Relaxed point defects in Sc3AgN (Pm-3m)

Each is one defect in a periodic cell, named by the atoms that it adds and removes. Nearby atoms may have rearranged, and its site needn't be the most stable one. Unless it was free, the lattice is the bulk crystal's, which may come from another functional.

One N vacancy (Ag10N9Sc30, net moment 4.1 μB), relaxed in r2SCAN:
49
Lattice="8.8432 -4.4216 0 4.4216 8.8432 0 0 4.4216 8.8432" pbc="T T T"
Sc 6.997 -2.198 0.01
Ag 4.41 0.004 0.01
Ag 8.863 0.054 0.039
Sc 6.867 2.261 0.02
Ag 8.883 4.382 0.025
Sc 4.45 2.283 1.805
Sc 8.851 6.604 1.986
N 6.656 -2.219 2.211
Sc 6.632 0 2.211
N 6.609 2.219 2.21
N 11.059 2.215 2.23
Sc 11.029 4.417 2.156
Sc 2.15 4.476 2.23
Sc 4.422 6.632 2.211
N 6.627 6.629 2.191
Sc 6.693 8.788 2.191
Sc 6.657 4.426 2.265
Sc 8.835 2.239 2.436
Sc 8.815 -2.283 2.616
Ag 8.855 -0.004 4.412
Sc 6.267 2.198 4.411
Ag 4.426 4.48 4.439
Ag 8.804 4.462 4.397
Sc 6.63 6.622 4.428
Sc 10.819 6.583 4.401
Sc 2.42 6.702 4.445
Ag 4.469 8.802 4.446
Ag 8.823 8.789 4.383
Sc 2.635 2.224 4.497
Sc 8.81 2.267 6.256
Sc 4.426 11.051 6.404
Sc 6.677 0.002 6.622
N 6.632 2.211 6.632
Sc 2.211 4.422 6.632
Sc 6.588 4.419 6.643
N 2.187 6.643 6.628
Sc 8.843 6.632 6.632
N 11.049 6.635 6.608
Sc 6.606 8.831 6.594
N 6.656 11.043 6.637
Sc 11.081 4.434 6.671
N 6.638 6.63 6.657
Sc 4.417 6.636 6.861
Sc 4.454 2.155 7.009
Sc 1.786 6.619 8.768
Sc 11.057 6.643 8.837
Ag 4.374 8.885 8.819
Sc 6.424 10.985 8.819
Ag 4.417 13.206 8.826
